Relaxed structures: Cu3Au(111) on TiO2(101) (anatase structure)

The metal film is strained to fit the substrate, and the learned potential PET-MAD placed it. DFT then relaxed the substrate's upper half and the film's two nearest planes, with the rest of the film rigid.

The substrate's slab alone (60 O and 30 Ti atoms), relaxed in r2SCAN+rVV10:
90
Lattice="-9.6164 3.5429 0 -8.0713 -7.0857 0 0 0 28.8542" pbc="T T F"
O -8.068 -5.075 5.5
O -12.223 -1.533 5.5
O -6.762 -1.533 5.5
O -10.918 2.01 5.5
O -5.457 2.01 5.5
O -14.875 -2.567 6.119
O -9.415 -2.567 6.119
O -3.954 -2.567 6.119
O -8.109 0.976 6.119
O -2.648 0.976 6.119
Ti -9.578 -4.518 6.312
Ti -13.733 -0.976 6.312
Ti -8.272 -0.976 6.312
Ti -2.812 -0.976 6.312
Ti -6.967 2.567 6.312
O -11.418 -3.84 6.902
O -5.957 -3.84 6.902
O -10.113 -0.298 6.902
O -4.652 -0.298 6.902
O -8.807 3.245 6.902
Ti -6.956 -5.484 6.95
Ti -11.112 -1.941 6.95
Ti -5.651 -1.941 6.95
Ti -9.806 1.602 6.95
Ti -4.346 1.602 6.95
O -8.734 -4.829 7.853
O -12.89 -1.286 7.853
O -7.429 -1.286 7.853
O -1.968 -1.286 7.853
O -6.124 2.257 7.853
O -6.627 -5.606 8.957
O -10.782 -2.063 8.957
O -5.321 -2.063 8.957
O -9.477 1.48 8.957
O -4.016 1.48 8.957
Ti -8.311 -4.985 9.723
Ti -12.467 -1.443 9.723
Ti -7.006 -1.443 9.723
Ti -11.161 2.1 9.723
Ti -5.701 2.1 9.723
O -13.468 -3.086 9.871
O -8.007 -3.086 9.871
O -12.162 0.457 9.871
O -6.702 0.457 9.871
O -1.241 0.457 9.871
O -10.067 -4.338 10.398
O -14.223 -0.796 10.398
O -8.762 -0.796 10.398
O -3.301 -0.796 10.398
O -7.457 2.747 10.398
Ti -15.26 -2.426 10.512
Ti -9.799 -2.426 10.512
Ti -4.338 -2.426 10.512
Ti -8.494 1.117 10.512
Ti -3.033 1.117 10.512
O -7.286 -5.363 11.332
O -11.441 -1.82 11.332
O -5.981 -1.82 11.332
O -10.136 1.723 11.332
O -4.675 1.723 11.332
O -14.796 -2.596 12.423
O -9.335 -2.596 12.423
O -3.874 -2.596 12.423
O -8.03 0.947 12.423
O -2.569 0.947 12.423
Ti -6.919 -5.498 13.365
O -12.084 -3.595 13.384
O -6.623 -3.595 13.384
Ti -11.075 -1.955 13.365
Ti -5.614 -1.955 13.365
O -10.779 -0.052 13.384
O -5.318 -0.052 13.384
Ti -9.77 1.588 13.365
Ti -4.309 1.588 13.365
O -9.474 3.491 13.384
Ti -13.925 -2.917 13.938
Ti -8.464 -2.917 13.938
Ti -12.62 0.626 13.938
Ti -7.159 0.626 13.938
Ti -1.698 0.626 13.938
O -8.634 -4.866 14.149
O -12.79 -1.323 14.149
O -7.329 -1.323 14.149
O -1.869 -1.323 14.149
O -6.024 2.22 14.149
O -15.429 -2.363 14.79
O -9.968 -2.363 14.79
O -4.508 -2.363 14.79
O -8.663 1.18 14.79
O -3.202 1.18 14.79

The strained film alone (16 Au and 48 Cu atoms), relaxed in r2SCAN+rVV10:
64
Lattice="-9.6164 3.5429 0 -8.0713 -7.0857 0 0 0 28.8542" pbc="T T F"
Au -6.083 -5.155 17.059
Au -10.891 -3.384 17.059
Au -2.047 -1.612 17.059
Au -6.855 0.159 17.059
Cu -8.077 -6.964 17.155
Cu -10.547 -6.054 17.155
Cu -12.885 -5.193 17.155
Cu -15.355 -4.282 17.155
Cu -8.455 -4.183 17.15
Cu -4.041 -3.421 17.155
Cu -6.511 -2.511 17.155
Cu -13.263 -2.411 17.15
Cu -8.849 -1.65 17.155
Cu -11.319 -0.739 17.155
Cu -4.419 -0.64 17.15
Cu -9.227 1.132 17.15
Au -9.005 -5.678 19.232
Cu -11.408 -4.788 19.234
Au -13.813 -3.907 19.232
Cu -6.982 -3.92 19.238
Cu -16.216 -3.016 19.234
Cu -9.403 -3.027 19.239
Cu -11.79 -2.148 19.238
Au -4.97 -2.135 19.232
Cu -14.212 -1.256 19.239
Cu -7.372 -1.245 19.234
Au -9.778 -0.364 19.232
Cu -2.946 -0.377 19.238
Cu -12.18 0.526 19.234
Cu -5.368 0.516 19.239
Cu -7.754 1.395 19.238
Cu -10.176 2.287 19.239
Cu -7.513 -5.336 21.349
Cu -9.917 -4.45 21.349
Cu -12.321 -3.564 21.349
Cu -5.495 -3.564 21.349
Cu -14.725 -2.679 21.349
Au -7.899 -2.679 21.35
Cu -10.303 -1.793 21.349
Cu -3.477 -1.793 21.349
Au -12.707 -0.907 21.35
Cu -5.881 -0.907 21.349
Cu -8.286 -0.021 21.349
Cu -1.459 -0.021 21.349
Cu -10.69 0.864 21.349
Au -3.864 0.864 21.35
Cu -6.268 1.75 21.349
Au -8.672 2.636 21.35
Cu -8.057 -6.812 23.495
Cu -10.461 -5.926 23.495
Cu -12.865 -5.041 23.495
Au -6.039 -5.041 23.495
Cu -15.269 -4.155 23.495
Cu -8.443 -4.155 23.495
Au -10.847 -3.269 23.495
Cu -4.021 -3.269 23.495
Cu -13.251 -2.383 23.495
Cu -6.425 -2.383 23.495
Cu -8.829 -1.498 23.495
Au -2.003 -1.498 23.495
Cu -11.233 -0.612 23.495
Cu -4.407 -0.612 23.495
Au -6.812 0.274 23.495
Cu -9.216 1.16 23.495
